Relaxed structures from a DFT study of a Ga vacancy near the interface of Al2O3 on GaN(0001)

They can include metastable forms and reference structures, such as a clean host or a free molecule. Learned potentials proposed many of the starting structures, and made any amorphous part.

A periodic cell (Al52Ga74H4N75O79, charge +1), relaxed in r2SCAN:
284
Lattice="11.4785 0 0 -0.4415 11.47 0 -0.3313 -0.3754 23.6772" pbc="T T T"
N 7.858 5.504 0.04
N 0.788 10.088 0.028
N 8.729 2.461 0.097
N 2.52 4.017 0.075
N 10.947 4.793 0.12
N 6.955 8.556 0.146
N 6.526 0.172 0.214
N 0.33 1.692 0.176
N 4.743 6.27 0.164
N 3.895 9.367 0.188
N 1.674 7.066 0.258
N 10.042 7.835 0.296
N 9.146 10.888 0.275
Ga 5.152 1.488 0.658
Ga 2.159 2.202 0.673
Ga 10.463 3.015 0.745
Ga 7.346 3.743 0.66
Ga 4.307 4.475 0.745
Ga 2.534 10.631 0.736
Ga 8.285 0.732 0.824
Ga 1.215 5.246 0.801
Ga 9.572 6.007 0.804
Ga 6.549 6.754 0.767
Ga 3.474 7.575 0.812
Ga 0.337 8.365 0.836
Ga 5.66 9.829 0.816
Ga 10.959 11.336 0.775
Ga 8.675 9.083 0.876
N 5.176 1.448 2.649
N 2.122 2.217 2.636
N 10.487 2.978 2.699
N 7.384 3.737 2.662
N 4.303 4.498 2.71
N 6.525 6.791 2.731
N 2.522 10.627 2.707
N 10.942 11.377 2.718
N 8.265 0.69 2.75
N 1.214 5.266 2.752
N 9.611 6.016 2.762
N 3.426 7.563 2.752
N 0.348 8.344 2.777
N 8.712 9.09 2.8
N 5.634 9.853 2.754
Ga 6.487 0.183 3.347
Ga 3.424 0.944 3.321
Ga 0.365 1.71 3.278
Ga 8.706 2.479 3.331
Ga 5.633 3.218 3.32
Ga 2.547 3.984 3.349
Ga 10.932 4.742 3.387
Ga 7.833 5.502 3.351
Ga 4.757 6.28 3.353
Ga 1.663 7.051 3.392
Ga 10.052 7.81 3.384
Ga 6.945 8.573 3.398
Ga 3.852 9.359 3.36
Ga 0.779 10.127 3.409
Ga 9.159 10.89 3.361
N 0.391 1.72 5.206
N 6.479 0.169 5.295
N 3.416 0.947 5.28
N 8.715 2.449 5.286
N 5.643 3.225 5.288
N 2.546 3.998 5.319
N 7.85 5.516 5.31
N 4.759 6.299 5.311
N 1.65 7.047 5.342
N 10.055 7.809 5.336
N 6.957 8.593 5.347
N 3.838 9.352 5.309
N 9.155 10.891 5.309
N 10.932 4.714 5.38
N 0.741 10.146 5.385
Ga 11.346 0.006 5.906
Ga 8.237 0.666 5.937
Ga 5.171 1.447 5.935
Ga 2.112 2.212 5.943
Ga 10.505 2.885 5.883
Ga 7.412 3.732 5.927
Ga 4.324 4.508 5.917
Ga 6.533 6.798 5.943
Ga 3.421 7.568 5.946
Ga 8.743 9.104 5.947
Ga 1.225 5.262 5.978
Ga 9.61 6.024 5.952
Ga 0.335 8.341 6.016
Ga 5.602 9.861 5.952
Ga 2.527 10.643 5.983
N 10.931 0.622 7.745
N 10.483 2.228 7.759
N 8.134 0.621 7.889
N 5.174 1.473 7.885
N 2.167 2.226 7.926
N 7.463 3.723 7.886
N 4.351 4.525 7.868
N 9.595 6.017 7.915
N 6.572 6.813 7.893
N 3.438 7.56 7.9
N 0.316 8.159 7.906
N 8.79 9.144 7.91
N 5.61 9.842 7.903
N 2.696 10.69 7.871
N 1.254 5.235 7.966
Ga 8.675 2.344 8.522
Ga 5.662 3.236 8.493
Ga 4.794 6.313 8.489
Ga 6.991 8.621 8.508
Ga 6.424 0.163 8.554
Ga 3.453 0.924 8.603
Ga 2.636 3.988 8.565
Ga 7.845 5.511 8.565
Ga 1.706 7.115 8.602
Ga 10.08 7.861 8.602
Ga 3.824 9.347 8.556
Ga 9.105 10.954 8.557
Ga 10.998 5.05 8.683
Ga 0.591 1.683 8.801
N 5.661 3.25 10.416
N 4.804 6.324 10.412
N 7.017 8.665 10.439
N 6.489 0.235 10.503
N 8.763 2.439 10.454
N 2.642 3.964 10.527
N 7.832 5.522 10.522
N 3.864 9.365 10.495
N 9.234 10.895 10.495
N 3.418 0.922 10.558
N 10.907 4.74 10.559
N 1.717 7.014 10.579
N 10.08 7.739 10.55
N 0.406 1.649 10.703
N 0.816 9.992 10.864
Ga 7.414 3.708 11.047
Ga 1.284 5.205 11.042
Ga 10.481 2.919 11.144
Ga 4.425 4.56 11.076
Ga 6.533 6.87 11.071
Ga 3.51 7.581 11.108
Ga 8.795 9.113 11.094
Ga 5.649 9.906 11.061
Ga 8.278 0.659 11.172
Ga 5.175 1.52 11.172
Ga 2.572 10.609 11.241
Ga 2.204 2.218 11.298
Ga 9.526 6.028 11.304
Ga 0.349 8.198 11.296
Ga -0.518 11.281 11.285
H 8.34 0.595 12.702
O 6.617 7.379 12.831
O 4.821 1.956 12.926
O 7.334 3.366 12.866
O 4.797 4.781 12.915
O 1.092 5.028 12.852
O 3.902 7.492 12.903
O 9.104 8.968 12.92
O 5.378 9.968 12.879
O 1.85 2.478 13.102
O 10.39 3.011 13.066
O 9.05 6.126 13.146
O -0.223 10.727 13.097
O 2.607 10.871 13.136
O 0.228 7.836 13.203
Al 5.612 3.315 13.745
Al 8.167 7.679 13.673
Al 0.488 3.601 13.821
Al 5.326 8.353 13.817
Al 8.725 2.902 13.892
Al 4.041 6.049 13.937
Al 4.224 10.855 13.937
Al 0.843 6.369 13.975
Al 10.589 9.188 14.101
Al 1.17 11.177 14.341
Al 2.817 2.442 14.61
O 8.64 1.325 14.74
O -0.293 5.213 14.832
O 2.44 6.186 14.772
Al 9.341 5.73 14.937
O 6.985 8.611 14.856
O 5.507 0.483 15.01
O 4.116 3.63 15.005
O 4.288 9.401 14.981
O 0.388 0.811 15.14
O 5.108 6.842 15.064
O 9.659 7.626 15.106
O 6.651 2.982 15.223
O 8.984 4.005 15.194
O 0.719 9.657 15.241
O 9.447 10.244 15.214
O 2.993 0.787 15.284
Al 10.125 0.503 15.373
O 1.327 3.175 15.403
Al 7.009 1.174 15.591
O 7.542 5.936 15.655
Al 7.965 9.639 15.951
Al 6.516 7.312 16.139
Al 7.463 4.218 16.301
Al 4.481 0.847 16.513
Al 2.423 6.496 16.52
Al -0.156 5.045 16.64
O 7.248 11.096 16.551
Al 0.604 1.967 16.651
Al 4.353 3.98 16.741
Al 4.077 9.156 16.671
O 2.583 8.224 16.839
O 10.313 1.423 16.852
O 0.745 6.484 16.887
Al 0.984 9.125 16.899
O 9.735 5.821 16.958
Al 9.632 7.607 17.036
O 7.978 8.268 17.087
O 6.139 1.442 17.204
O 3.811 2.387 17.287
O 5.93 4.536 17.377
O 3.233 5.224 17.425
O 5.332 8.048 17.352
O 10.775 8.907 17.434
O -0.048 3.538 17.528
O 3.971 10.754 17.457
O 8.501 3.821 17.781
Al 9.564 2.465 18.036
Al 7.142 0.373 18.079
O 1.499 1.388 18.113
O 1.559 9.865 18.48
Al 9.058 5.361 18.702
O 8.487 1.194 18.76
Al 3.302 2.333 18.98
O 9.7 7.226 18.996
Al 5.07 7.679 19.069
Al 10.266 9.309 19.118
Al 1.524 -0.015 19.212
Al 5.892 4.648 19.21
O 5.9 10.796 19.246
O 2.123 3.682 19.348
O 8.673 10.124 19.347
O -0.637 11.023 19.311
Al 0.3 3.469 19.404
Al 2.922 5.325 19.379
O 4.644 6.016 19.43
O 3.743 8.815 19.416
Al 4.085 10.657 19.36
O 10.557 2.194 19.519
O 10.702 4.964 19.459
O 1.669 6.648 19.453
O 3.392 0.612 19.598
Al 9.853 0.501 19.68
O 4.802 3.282 19.671
O 7.534 5.218 19.709
Al 1.941 8.45 19.652
Al -0.196 6.672 19.82
O 6.499 8.094 19.936
Al 7.105 9.69 19.863
O 0.111 8.509 20.078
O 1.575 -0.277 21.135
O 6.721 2.09 21.334
O 0.529 3.627 21.317
O 3.037 5.143 21.301
O 3.972 10.624 21.32
O 9.311 0.629 21.411
O 3.394 2.293 21.546
O 5.802 4.778 21.53
O 2.035 8.652 21.47
Al 5.232 2.946 21.552
O 8.956 3.862 21.579
O 10.783 6.327 21.561
O 7.23 9.762 21.633
Al 3.16 0.461 21.669
Al 7.599 5.138 21.65
O 8.019 6.926 21.729
O 4.824 7.649 21.741
O 10.018 9.264 21.735
Al 0.47 9.593 21.758
Al 8.338 2.136 21.885
Al 2.228 3.652 21.865
Al 10.6 4.528 21.914
Al 6.626 8.072 21.884
Al 4.472 5.903 21.977
Al 3.658 9.008 22.011
Al 9.626 7.53 22.146
Al 8.754 10.477 22.135
H -0.026 1.295 22.832
H 6.224 -0.237 22.87
H 1.334 6.716 22.914
N 3.087 0.512 23.64
N 5.251 2.871 23.641

A periodic cell (Al52Ga74H4N75O79, charge +2, net moment 1 μB), relaxed in r2SCAN:
284
Lattice="11.4785 0 0 -0.4415 11.47 0 -0.3313 -0.3754 23.6772" pbc="T T T"
N 7.855 5.495 0.047
N 0.794 10.083 0.04
N 8.736 2.453 0.114
N 2.527 4.006 0.069
N 10.949 4.784 0.118
N 6.54 0.167 0.24
N 0.335 1.683 0.187
N 4.747 6.265 0.176
N 1.686 7.057 0.247
N 6.961 8.553 0.162
N 3.904 9.363 0.194
N 10.036 7.828 0.298
N 9.153 10.885 0.292
Ga 5.163 1.482 0.659
Ga 2.161 2.197 0.674
Ga 7.351 3.734 0.665
Ga 4.311 4.466 0.74
Ga 2.545 10.625 0.728
Ga 8.3 0.73 0.848
Ga 10.472 3.007 0.75
Ga 1.221 5.236 0.78
Ga 9.571 5.996 0.793
Ga 6.554 6.748 0.77
Ga 3.481 7.572 0.811
Ga 0.339 8.344 0.806
Ga 5.668 9.825 0.826
Ga 10.966 11.333 0.782
Ga 8.681 9.081 0.885
N 5.193 1.438 2.665
N 2.118 2.205 2.657
N 10.503 2.964 2.713
N 7.397 3.722 2.678
N 4.31 4.492 2.715
N 1.225 5.256 2.734
N 6.53 6.788 2.741
N 2.538 10.62 2.714
N 10.961 11.368 2.743
N 8.293 0.682 2.787
N 9.609 6.004 2.754
N 3.433 7.565 2.763
N 0.349 8.307 2.751
N 8.726 9.087 2.823
N 5.646 9.852 2.776
Ga 3.436 0.945 3.304
Ga 0.364 1.702 3.318
Ga 5.642 3.214 3.319
Ga 2.553 3.978 3.337
Ga 7.835 5.491 3.349
Ga 4.762 6.274 3.348
Ga 0.791 10.077 3.344
Ga 6.512 0.182 3.363
Ga 8.728 2.48 3.357
Ga 10.941 4.739 3.367
Ga 1.669 7.031 3.368
Ga 10.058 7.786 3.367
Ga 6.956 8.565 3.405
Ga 3.868 9.356 3.358
Ga 9.186 10.88 3.384
N 6.533 0.175 5.328
N 3.424 0.944 5.288
N 0.374 1.689 5.297
N 8.746 2.454 5.325
N 5.641 3.22 5.295
N 2.547 3.986 5.308
N 10.941 4.724 5.331
N 7.837 5.505 5.31
N 4.751 6.305 5.315
N 1.658 7.018 5.334
N 10.058 7.777 5.34
N 3.843 9.373 5.349
N 0.774 10.025 5.323
N 6.969 8.595 5.363
N 9.227 10.874 5.37
Ga -0.021 -0.094 5.87
Ga 5.196 1.443 5.926
Ga 2.12 2.219 5.948
Ga 7.409 3.724 5.939
Ga 4.319 4.507 5.909
Ga 9.6 5.987 5.95
Ga 6.528 6.792 5.941
Ga 3.414 7.567 5.94
Ga 2.499 10.652 5.853
Ga 8.31 0.668 5.957
Ga 10.513 2.941 5.953
Ga 1.218 5.236 5.972
Ga 0.329 8.246 5.992
Ga 8.76 9.076 5.96
Ga 5.627 9.87 5.959
N 8.371 0.609 7.918
N 5.176 1.422 7.886
N 2.12 2.24 7.926
N 10.538 2.883 7.927
N 7.428 3.711 7.894
N 4.319 4.529 7.859
N 1.195 5.252 7.944
N 9.603 5.979 7.901
N 6.526 6.82 7.888
N 3.324 7.602 7.894
N 8.843 9.057 7.916
N 5.562 9.878 7.913
N 2.153 10.683 7.895
N -0.121 11.235 7.914
N 0.923 10.539 8.403
Ga 8.745 2.419 8.547
Ga 5.643 3.247 8.494
Ga 4.737 6.328 8.482
Ga 1.52 7.109 8.523
Ga 6.983 8.61 8.507
Ga 6.538 0.179 8.555
Ga 3.444 1.063 8.633
Ga 2.585 4.042 8.552
Ga 10.897 4.716 8.573
Ga 7.83 5.519 8.554
Ga 10.167 7.731 8.551
Ga 3.778 9.348 8.568
Ga 9.273 10.807 8.601
Ga 0.425 1.759 8.68
N 5.634 3.261 10.41
N 4.773 6.341 10.397
N 7.008 8.678 10.426
N 6.505 0.25 10.489
N 3.408 0.93 10.542
N 8.746 2.444 10.475
N 2.606 3.987 10.504
N 10.874 4.732 10.538
N 7.811 5.534 10.508
N 1.67 7.043 10.517
N 10.096 7.742 10.506
N 3.835 9.398 10.474
N 9.26 10.886 10.509
N 0.363 1.645 10.627
N 0.809 10.009 10.937
Ga 7.396 3.72 11.048
Ga 1.217 5.224 11
Ga 5.646 9.923 11.049
Ga 4.389 4.57 11.069
Ga 6.513 6.875 11.063
Ga 3.466 7.591 11.076
Ga 8.8 9.098 11.08
Ga 8.294 0.664 11.174
Ga 5.181 1.53 11.17
Ga 2.146 2.235 11.246
Ga 10.468 2.936 11.161
Ga -0.085 -0.158 11.348
Ga 9.532 6.009 11.271
Ga 0.327 8.19 11.32
Ga 2.575 10.63 11.28
H 8.36 0.548 12.7
O 1.09 5.047 12.826
O 6.606 7.404 12.813
O 4.814 1.94 12.919
O 7.32 3.361 12.859
O 4.784 4.784 12.901
O 3.885 7.514 12.867
O 9.112 8.965 12.899
O 5.346 9.996 12.855
O 1.834 2.47 13.06
O 10.389 3.005 13.076
O 9.048 6.136 13.12
O -0.239 10.75 13.134
O 2.595 10.877 13.138
O 0.228 7.843 13.2
Al 5.602 3.309 13.746
Al 8.164 7.686 13.662
Al 0.49 3.618 13.808
Al 5.317 8.382 13.804
Al 8.714 2.908 13.898
Al 4.04 6.073 13.906
Al 4.21 10.893 13.946
Al 0.848 6.375 13.971
Al 10.584 9.207 14.111
Al 1.156 11.168 14.369
Al 2.816 2.425 14.57
O 8.646 1.327 14.735
O -0.286 5.219 14.825
O 2.451 6.188 14.751
O 6.982 8.632 14.838
Al 9.343 5.74 14.919
O 5.524 0.498 15.013
O 4.121 3.602 14.989
O 5.103 6.868 15.036
O 4.288 9.425 14.971
O 9.647 7.634 15.093
O 0.411 0.799 15.206
O 6.662 2.987 15.213
O 8.978 4.024 15.183
O 0.713 9.63 15.241
O 9.441 10.258 15.218
O 3.018 0.774 15.259
Al 10.137 0.519 15.387
O 1.342 3.168 15.366
Al 7.022 1.184 15.597
O 7.538 5.953 15.642
Al 7.958 9.653 15.946
Al 6.511 7.328 16.123
Al 7.458 4.235 16.287
Al 4.491 0.859 16.512
Al 2.44 6.513 16.497
Al -0.14 5.094 16.639
O 7.248 11.107 16.559
Al 0.612 2.004 16.661
Al 4.336 3.978 16.726
Al 4.087 9.174 16.664
O 10.303 1.494 16.841
O 0.744 6.567 16.818
O 2.61 8.232 16.834
Al 0.975 9.068 16.894
O 9.74 5.835 16.957
Al 9.614 7.618 17.03
O 7.965 8.279 17.077
O 6.144 1.458 17.208
O 3.804 2.387 17.283
O 5.333 8.056 17.344
O 5.915 4.541 17.356
O 3.211 5.222 17.41
O 10.757 8.912 17.435
O 0.033 3.597 17.524
O 3.981 10.766 17.46
O 8.492 3.838 17.774
Al 7.128 0.373 18.084
O 1.502 1.412 18.136
Al 9.514 2.462 18.051
O 1.549 9.85 18.472
Al 9.054 5.371 18.704
O 8.474 1.185 18.776
Al 3.29 2.327 18.975
O 9.688 7.226 19.003
Al 5.071 7.681 19.061
Al 10.266 9.32 19.116
Al 1.528 -0.02 19.204
Al 5.885 4.644 19.188
O 5.898 10.796 19.256
O -0.636 11.034 19.305
Al 0.304 3.476 19.39
O 2.135 3.686 19.377
Al 2.917 5.333 19.377
O 4.64 6.015 19.418
O 1.652 6.649 19.437
O 3.742 8.813 19.427
O 8.677 10.127 19.37
Al 4.086 10.654 19.364
O 10.544 2.211 19.501
O 10.691 4.966 19.472
O 3.39 0.605 19.602
Al 9.856 0.507 19.689
O 4.809 3.274 19.667
O 7.523 5.213 19.708
Al 1.937 8.45 19.652
Al -0.21 6.676 19.83
O 6.493 8.098 19.943
Al 7.105 9.693 19.875
O 0.103 8.514 20.087
O 1.575 -0.283 21.14
O 0.525 3.618 21.316
O 3.031 5.156 21.307
O 3.974 10.621 21.33
O 9.323 0.632 21.424
O 6.722 2.075 21.351
Al 5.234 2.939 21.541
O 5.795 4.77 21.543
O 2.034 8.643 21.476
O 3.404 2.288 21.552
O 8.948 3.857 21.586
Al 7.59 5.13 21.643
O 10.78 6.326 21.571
O 7.231 9.761 21.648
Al 3.163 0.458 21.665
O 8.011 6.918 21.735
Al 2.23 3.648 21.845
O 4.827 7.643 21.755
O 10.02 9.263 21.757
Al 0.469 9.589 21.758
Al 8.339 2.131 21.896
Al 10.596 4.521 21.902
Al 6.625 8.069 21.889
Al 4.472 5.898 21.985
Al 3.66 9.002 22.008
Al 9.617 7.528 22.145
Al 8.757 10.478 22.144
H -0.021 1.284 22.842
H 6.249 -0.242 22.895
H 1.362 6.707 22.903
N 3.094 0.509 23.651
N 5.258 2.863 23.656

A periodic cell (Al52Ga74H4N75O79, charge +2, net moment 1 μB), relaxed in r2SCAN:
284
Lattice="11.4785 0 0 -0.4415 11.47 0 -0.3313 -0.3754 23.6772" pbc="T T T"
N 7.855 5.492 0.04
N 0.791 10.085 0.029
N 8.736 2.455 0.114
N 2.526 4.005 0.071
N 10.948 4.784 0.118
N 6.536 0.17 0.239
N 0.334 1.691 0.18
N 4.748 6.263 0.168
N 1.689 7.052 0.226
N 6.959 8.552 0.155
N 3.905 9.362 0.183
N 10.031 7.826 0.281
N 9.148 10.887 0.283
Ga 5.158 1.484 0.66
Ga 2.158 2.198 0.677
Ga 7.35 3.735 0.667
Ga 4.311 4.466 0.739
Ga 2.547 10.626 0.713
Ga 8.297 0.731 0.845
Ga 10.472 3.01 0.757
Ga 1.221 5.239 0.782
Ga 9.57 5.998 0.792
Ga 6.554 6.746 0.764
Ga 3.479 7.569 0.802
Ga 0.337 8.335 0.783
Ga 5.666 9.824 0.819
Ga 10.96 11.34 0.766
Ga 8.681 9.08 0.876
N 5.183 1.44 2.667
N 2.114 2.208 2.661
N 10.503 2.968 2.72
N 7.395 3.722 2.679
N 4.31 4.49 2.71
N 1.224 5.259 2.729
N 9.609 6.003 2.748
N 6.532 6.784 2.733
N 0.345 8.293 2.714
N 2.544 10.623 2.69
N 10.949 11.379 2.72
N 8.286 0.687 2.786
N 3.434 7.563 2.75
N 8.723 9.089 2.81
N 5.644 9.852 2.771
Ga 3.426 0.942 3.307
Ga 0.361 1.702 3.323
Ga 5.639 3.215 3.321
Ga 2.549 3.988 3.337
Ga 4.763 6.273 3.339
Ga 3.864 9.353 3.342
Ga 0.784 10.069 3.284
Ga 6.504 0.184 3.354
Ga 8.728 2.485 3.358
Ga 10.944 4.747 3.377
Ga 7.841 5.492 3.35
Ga 1.666 7.036 3.372
Ga 10.06 7.787 3.368
Ga 6.956 8.562 3.39
Ga 9.18 10.88 3.368
N 0.761 10.019 5.202
N 6.518 0.177 5.324
N 3.403 0.937 5.303
N 0.37 1.684 5.316
N 8.747 2.459 5.33
N 5.639 3.212 5.299
N 2.547 4.008 5.302
N 10.947 4.733 5.345
N 7.846 5.502 5.312
N 4.762 6.298 5.304
N 1.664 7.036 5.32
N 10.052 7.786 5.32
N 6.96 8.589 5.348
N 3.844 9.366 5.348
N 9.206 10.876 5.37
Ga 2.456 10.606 5.797
Ga -0.463 11.326 5.807
Ga 8.293 0.679 5.934
Ga 5.173 1.438 5.926
Ga 7.408 3.727 5.942
Ga 4.321 4.507 5.905
Ga 6.535 6.784 5.928
Ga 3.415 7.552 5.922
Ga 8.754 9.066 5.935
Ga 5.628 9.867 5.93
Ga 2.118 2.256 5.958
Ga 10.517 2.948 5.965
Ga 1.224 5.273 5.988
Ga 9.611 6.01 5.964
Ga 0.331 8.29 6.019
N 0.933 0.011 7.676
N 1.699 11.19 7.665
N 8.279 0.663 7.909
N 5.124 1.421 7.891
N 2.141 2.377 7.937
N 10.543 2.895 7.942
N 7.419 3.707 7.902
N 4.344 4.526 7.857
N 9.596 5.997 7.918
N 6.55 6.8 7.885
N 3.415 7.557 7.888
N 0.324 8.297 7.909
N 8.771 9.069 7.902
N 5.626 9.883 7.9
N 1.219 5.295 7.964
Ga 5.637 3.234 8.499
Ga 4.793 6.273 8.49
Ga 6.996 8.559 8.511
Ga 6.46 0.213 8.569
Ga 3.372 1.094 8.642
Ga 8.753 2.449 8.556
Ga 2.598 4.103 8.567
Ga 10.918 4.755 8.573
Ga 7.854 5.505 8.56
Ga 1.61 7.129 8.58
Ga 10.139 7.781 8.584
Ga 4.068 9.128 8.641
Ga 0.466 1.789 8.684
Ga 8.895 10.77 8.669
N 5.631 3.255 10.419
N 4.785 6.339 10.41
N 7.004 8.677 10.437
N 6.491 0.256 10.505
N 8.746 2.444 10.488
N 2.618 3.996 10.528
N 7.809 5.526 10.521
N 10.07 7.73 10.545
N 3.855 9.385 10.48
N 9.229 10.885 10.508
N 3.394 0.931 10.552
N 0.364 1.65 10.633
N 10.88 4.737 10.55
N 1.694 7.03 10.572
N 0.801 9.988 10.907
Ga 1.223 5.22 11.025
Ga 7.39 3.719 11.056
Ga 4.393 4.568 11.089
Ga 6.519 6.864 11.088
Ga 3.466 7.565 11.122
Ga 8.801 9.073 11.118
Ga 5.669 9.933 11.092
Ga 8.272 0.692 11.205
Ga 5.157 1.537 11.184
Ga 10.472 2.945 11.166
Ga -0.079 -0.155 11.3
Ga 2.144 2.245 11.257
Ga 9.53 6.004 11.29
Ga 0.319 8.172 11.316
Ga 2.564 10.628 11.257
H 8.351 0.511 12.721
O 1.091 5.032 12.849
O 6.608 7.414 12.829
O 4.789 1.953 12.935
O 7.317 3.343 12.865
O 4.804 4.794 12.916
O 3.898 7.517 12.897
O 9.095 8.974 12.931
O 5.34 10.003 12.88
O 1.831 2.458 13.068
O 10.389 3.001 13.084
O 9.039 6.13 13.141
O -0.231 10.735 13.088
O 2.59 10.857 13.116
O 0.219 7.833 13.208
Al 8.161 7.679 13.689
Al 5.605 3.312 13.76
Al 0.492 3.604 13.823
Al 5.317 8.387 13.831
Al 8.717 2.911 13.905
Al 4.046 6.068 13.931
Al 0.844 6.366 13.982
Al 4.187 10.9 13.966
Al 10.584 9.191 14.116
Al 1.154 11.163 14.345
Al 2.832 2.416 14.563
O 8.648 1.325 14.732
O -0.287 5.209 14.84
O 2.45 6.189 14.762
Al 9.344 5.737 14.936
O 6.977 8.634 14.857
O 5.534 0.499 15.015
O 4.123 3.611 14.993
O 4.277 9.43 14.985
O 5.104 6.87 15.058
O 9.646 7.634 15.104
O 0.409 0.794 15.178
O 3.037 0.751 15.232
O 6.662 2.987 15.223
O 8.974 4.021 15.194
O 0.707 9.633 15.231
O 9.447 10.257 15.217
Al 10.137 0.516 15.384
O 1.358 3.153 15.373
Al 7.029 1.184 15.604
O 7.536 5.954 15.652
Al 7.965 9.654 15.955
Al 6.513 7.33 16.144
Al 7.456 4.234 16.299
Al 4.504 0.856 16.518
Al 2.434 6.512 16.509
O 7.26 11.112 16.564
Al 0.618 1.995 16.655
Al 4.337 3.978 16.732
Al -0.146 5.09 16.652
Al 4.082 9.173 16.678
O 10.313 1.484 16.836
O 0.739 6.561 16.832
O 2.601 8.233 16.836
Al 0.972 9.081 16.892
O 9.735 5.834 16.959
Al 9.616 7.617 17.044
O 7.967 8.281 17.088
O 6.15 1.457 17.214
O 3.806 2.381 17.276
O 5.915 4.541 17.363
O 3.212 5.222 17.414
O 5.331 8.059 17.355
O 10.756 8.918 17.434
O 0.022 3.584 17.521
O 3.982 10.769 17.466
O 8.497 3.834 17.778
Al 9.535 2.466 18.046
Al 7.139 0.377 18.091
O 1.509 1.4 18.119
O 1.549 9.854 18.468
Al 9.053 5.368 18.707
O 8.486 1.195 18.773
Al 3.294 2.326 18.971
O 9.69 7.227 19.001
Al 5.068 7.68 19.071
Al 10.268 9.325 19.118
Al 1.53 -0.019 19.203
Al 5.885 4.643 19.198
O 5.902 10.799 19.257
O -0.634 11.036 19.306
Al 0.307 3.479 19.393
O 2.135 3.682 19.365
Al 2.917 5.33 19.379
O 4.639 6.014 19.421
O 1.657 6.649 19.436
O 3.742 8.818 19.424
O 8.676 10.132 19.363
Al 4.091 10.659 19.37
O 10.557 2.209 19.502
O 10.699 4.969 19.455
O 3.391 0.608 19.601
Al 1.937 8.452 19.648
Al 9.86 0.511 19.69
O 4.807 3.27 19.663
O 7.525 5.213 19.707
Al -0.206 6.676 19.826
O 6.497 8.097 19.939
Al 7.108 9.691 19.87
O 0.105 8.513 20.08
O 1.577 -0.28 21.134
O 6.724 2.076 21.348
O 0.528 3.625 21.313
O 3.03 5.152 21.303
O 3.976 10.624 21.327
O 9.322 0.634 21.421
O 3.404 2.291 21.55
Al 5.234 2.936 21.543
O 5.795 4.767 21.532
O 2.034 8.647 21.469
O 8.952 3.856 21.581
Al 7.592 5.128 21.645
O 10.776 6.323 21.561
O 7.229 9.761 21.642
Al 3.162 0.461 21.665
O 8.007 6.917 21.727
O 4.826 7.641 21.743
O 10.016 9.264 21.741
Al 0.469 9.591 21.753
Al 8.34 2.132 21.897
Al 2.23 3.648 21.852
Al 10.597 4.521 21.909
Al 6.624 8.069 21.885
Al 4.473 5.896 21.979
Al 3.661 9.002 22.001
Al 9.613 7.527 22.133
Al 8.754 10.478 22.138
H -0.02 1.303 22.835
H 6.243 -0.237 22.894
H 1.372 6.692 22.882
N 3.091 0.513 23.645
N 5.258 2.862 23.653
